Relaxed surfaces of PbAgBr3 (Cmcm)

Miller indices refer to the conventional cell with roughly a = 4.2 Å, b = 13.2 Å, c = 10.3 Å. A slab's termination, or an adsorbate's site, needn't be the most stable one. Unless it was free, the lattice is the bulk crystal's, which may come from another functional.

A (021) slab (12 Ag, 36 Br and 12 Pb atoms), relaxed in r2SCAN+rVV10 with the first 30 atoms held:
60
Lattice="8.378 0 0 2.0945 11.9549 0 0 0 31.0378" pbc="T T F"
Br 2.094 9.995 11.502
Br 6.283 9.995 11.502
Br 4.189 4.293 11.912
Br 8.378 4.293 11.912
Ag 4.189 11.574 12.749
Ag 8.378 11.574 12.749
Br 2.094 6.9 13.587
Br 6.283 6.9 13.587
Br 4.189 1.198 13.996
Br 8.378 1.198 13.996
Pb 2.094 3.536 14.127
Pb 6.283 3.536 14.127
Br 4.189 10.151 15.073
Br 8.378 10.151 15.073
Ag 4.189 7.462 15.519
Ag 8.378 7.462 15.519
Br 4.189 4.773 15.964
Br 8.378 4.773 15.964
Pb 2.094 11.388 16.911
Pb 6.283 11.388 16.911
Br 2.094 1.771 17.042
Br 6.283 1.771 17.042
Br 2.094 8.024 17.451
Br 6.283 8.024 17.451
Ag 4.189 3.35 18.289
Ag 8.378 3.35 18.289
Br 4.189 10.631 19.126
Br 8.378 10.631 19.126
Br 2.094 4.929 19.536
Br 6.283 4.929 19.536
Br 8.456 10.41 7.632
Br 4.138 10.509 7.581
Br 4.336 2.604 7.655
Br 8.561 3.481 7.973
Pb 8.393 0.712 8.655
Ag 2.158 9.278 8.885
Pb 6.328 11.869 9.052
Ag 6.092 3.911 9.252
Br 2.161 6.587 9.347
Ag 2.648 3.854 9.351
Br 6.224 6.587 9.405
Br 2.033 1.38 10.668
Br 6.366 1.414 10.689
Pb 8.356 7.217 11.391
Pb 4.217 7.422 11.435
Pb 8.349 7.502 19.603
Pb 4.211 7.707 19.647
Br 4.106 1.556 20.349
Br 8.44 1.589 20.37
Br 6.343 8.337 21.633
Br 2.028 8.337 21.69
Ag 9.919 11.07 21.687
Ag 6.475 11.013 21.786
Pb 6.239 3.055 21.986
Ag 2.03 5.646 22.153
Pb 2.08 2.257 22.382
Br 4.006 11.443 23.065
Br 6.136 0.365 23.383
Br 4.111 4.514 23.406
Br 8.429 4.415 23.457

A (021) slab (6 Ag, 18 Br and 6 Pb atoms), relaxed in r2SCAN+rVV10 with the first 13 atoms held:
30
Lattice="4.189 0 0 2.0945 11.9549 0 0 0 30.0914" pbc="T T F"
Br 4.189 1.198 11.672
Pb 2.094 3.536 11.803
Br 4.189 10.151 12.749
Ag 4.189 7.462 13.195
Br 4.189 4.773 13.64
Pb 2.094 11.388 14.587
Br 2.094 1.771 14.717
Br 2.094 8.024 15.127
Ag 4.189 3.35 15.964
Br 4.189 10.631 16.802
Br 2.094 4.929 17.211
Pb 4.189 7.267 17.342
Br 4.189 1.927 18.289
Br 2.094 6.54 7.291
Br 2.094 1.458 7.807
Ag 2.094 3.977 7.823
Pb 4.189 7.699 9.171
Br 2.094 10.004 9.2
Br 4.189 4.436 9.8
Ag 4.189 11.881 9.945
Br 2.094 6.941 11.412
Ag 2.094 11.173 18.416
Br 2.094 8.501 19.226
Pb 2.094 3.329 20.027
Br 4.189 11.515 20.474
Br 4.189 5.546 20.639
Ag 2.094 7.429 21.701
Br 4.189 2.135 22.279
Pb 2.094 11.186 22.414
Br 4.189 8.713 23.024

A (011) slab (6 Ag, 18 Br and 6 Pb atoms), relaxed in r2SCAN+rVV10 with the first 10 atoms held:
30
Lattice="4.189 0 0 0 16.6353 0 0 0 25.6512" pbc="T T F"
Br 2.094 3.642 11.191
Br 0 7.202 11.51
Br 0 11.228 12.176
Pb 2.094 0.649 12.821
Ag 0 4.815 12.826
Pb 2.094 8.981 12.831
Ag 2.094 13.133 12.826
Br 0 15.037 13.476
Br 0 2.428 14.141
Br 2.094 5.988 14.46
Br 0 14.265 7.169
Br 2.094 1.764 7.435
Br 2.094 5.777 8.052
Ag 2.094 15.815 8.062
Ag 0 7.427 8.766
Pb 0 3.298 8.947
Br 2.094 9.652 9.04
Pb 0 12.01 9.13
Br 2.094 13.837 10.247
Br 0 0.583 10.499
Br 0 9.047 15.152
Br 2.094 12.428 15.404
Pb 0 14.255 16.522
Br 2.094 16.614 16.611
Pb 0 6.332 16.705
Ag 0 2.203 16.886
Br 2.094 3.853 17.599
Ag 2.094 10.45 17.59
Br 2.094 7.866 18.216
Br 0 12 18.482

A (001) slab (8 Ag, 24 Br and 8 Pb atoms), relaxed in r2SCAN+rVV10:
40
Lattice="4.189 0 0 0 13.3572 0 0 0 34.2509" pbc="T T F"
Br 2.094 10.841 7.64
Br 0 4.6 7.811
Ag 0 12.306 8.261
Br 0 1.21 9.47
Pb 2.094 3.622 9.575
Br 2.094 7.553 9.616
Pb 0 9.632 10.047
Br 2.094 11.423 11.507
Br 0 4.734 11.675
Ag 0 0.055 11.964
Ag 2.094 6.622 12.173
Br 2.094 1.838 12.774
Br 0 8.56 12.873
Pb 0 3.334 14.561
Br 0 12.249 14.563
Br 2.094 5.57 14.696
Pb 2.094 10.101 14.787
Br 2.094 1.953 16.485
Br 0 8.57 16.578
Ag 0 0.116 17.009
Ag 2.094 6.562 17.242
Br 2.094 11.466 17.673
Br 0 4.726 17.766
Pb 0 9.935 19.464
Br 0 1.109 19.555
Pb 2.094 3.345 19.69
Br 2.094 7.787 19.688
Br 2.094 11.475 21.378
Br 0 4.84 21.477
Ag 0 0.057 22.078
Ag 2.094 6.624 22.287
Br 2.094 1.944 22.576
Br 0 8.613 22.744
Pb 2.094 10.404 24.204
Br 0 12.482 24.635
Pb 0 3.057 24.676
Br 2.094 5.469 24.781
Ag 2.094 7.73 25.989
Br 2.094 2.078 26.44
Br 0 9.195 26.611

A (132) slab (10 Ag, 30 Br and 10 Pb atoms), relaxed in r2SCAN+rVV10 with the first 16 atoms held:
50
Lattice="9.1698 0 0 -3.429 11.6426 0 0 0 26.1026" pbc="T T F"
Br 0.598 9.88 10.955
Br -0.266 6.165 11.091
Pb 5.855 6.162 11.098
Pb -1.867 11.177 12.407
Br 4.254 11.173 12.413
Br 3.39 7.459 12.549
Br 4.027 1.415 12.911
Ag 6.858 2.049 13.051
Ag 0.559 7.87 13.051
Br 0.519 2.682 13.192
Br -2.273 8.281 13.553
Pb 2.984 4.563 13.696
Br 6.033 4.566 13.69
Br 1.383 9.574 15.011
Pb 4.432 9.578 15.005
Br 0.519 5.86 15.148
Br 4.198 2.822 7.085
Br -0.395 10.692 7.308
Pb 7.168 3.297 7.505
Br 0.59 4.799 7.715
Br 6.162 5.988 7.922
Br 7.055 0.023 7.969
Ag -2.996 10.948 8
Ag 3.344 5.262 8.11
Br 2.702 7.901 8.347
Pb -0.163 7.906 8.675
Pb 4.274 0.955 9.34
Br 1.372 1.204 9.815
Br 6.255 9.025 10.014
Ag 3.47 9.703 10.23
Br 6.89 3.03 10.283
Ag 0.638 3.696 10.511
Br 3.447 4.246 10.678
Br -2.33 11.494 15.425
Ag 3.908 0.401 15.591
Br 6.826 1.067 15.819
Ag 6.817 6.037 15.872
Br 4.032 6.714 16.089
Br 3.174 2.893 16.288
Pb 0.272 3.142 16.762
Pb 1.28 7.833 17.427
Br -1.584 7.839 17.755
Ag -2.227 10.477 17.993
Br 6.661 4.074 18.134
Ag 4.113 4.792 18.103
Br 4.125 9.752 18.18
Br 0.527 10.941 18.387
Pb 6.548 0.8 18.598
Br 1.512 5.048 18.795
Br 0.349 1.275 19.017

A (112) slab (8 Ag, 24 Br and 8 Pb atoms), relaxed in r2SCAN+rVV10 with the first 14 atoms held:
40
Lattice="6.9993 0 0 2.507 12.7366 0 0 0 26.8668" pbc="T T F"
Br 5.919 9.862 11.614
Br 3.29 0.934 11.816
Br 2.456 11.996 11.939
Br 6.826 3.068 12.141
Br 8.201 6.582 12.709
Pb 3.178 9.023 12.653
Ag 5.746 5.21 13.433
Ag 6.999 11.579 13.433
Pb 1.314 1.398 14.213
Br 3.29 3.839 14.158
Br 4.665 7.353 14.725
Br 4.544 11.162 14.928
Br 8.201 9.487 15.051
Br 5.573 0.559 15.253
Br 3.98 4.015 8.034
Br 5.776 9.036 7.971
Pb 3.652 7.145 8.312
Br 7.249 12.556 8.351
Ag 6.281 3.283 8.625
Br 1.306 1.761 8.81
Br 7.865 5.605 8.895
Pb 4.87 11.606 9.497
Br 2.321 9.302 9.634
Ag 5.773 1.153 10.388
Ag 7.08 7.712 10.395
Pb 2.454 3.858 10.734
Br 4.477 6.395 10.951
Br 6.979 3.994 15.786
Pb 2.028 6.546 16.098
Ag 4.432 2.86 16.482
Ag 5.776 8.808 16.778
Pb 2.462 11.069 17.172
Br 1.739 1.227 17.353
Ag 4.201 0.319 17.728
Br 3.424 4.855 17.991
Br 3.314 8.505 18.075
Br 6.964 6.694 18.262
Br 6.855 10.574 18.52
Pb 7.622 3.807 18.583
Br 5.453 1.999 19.328
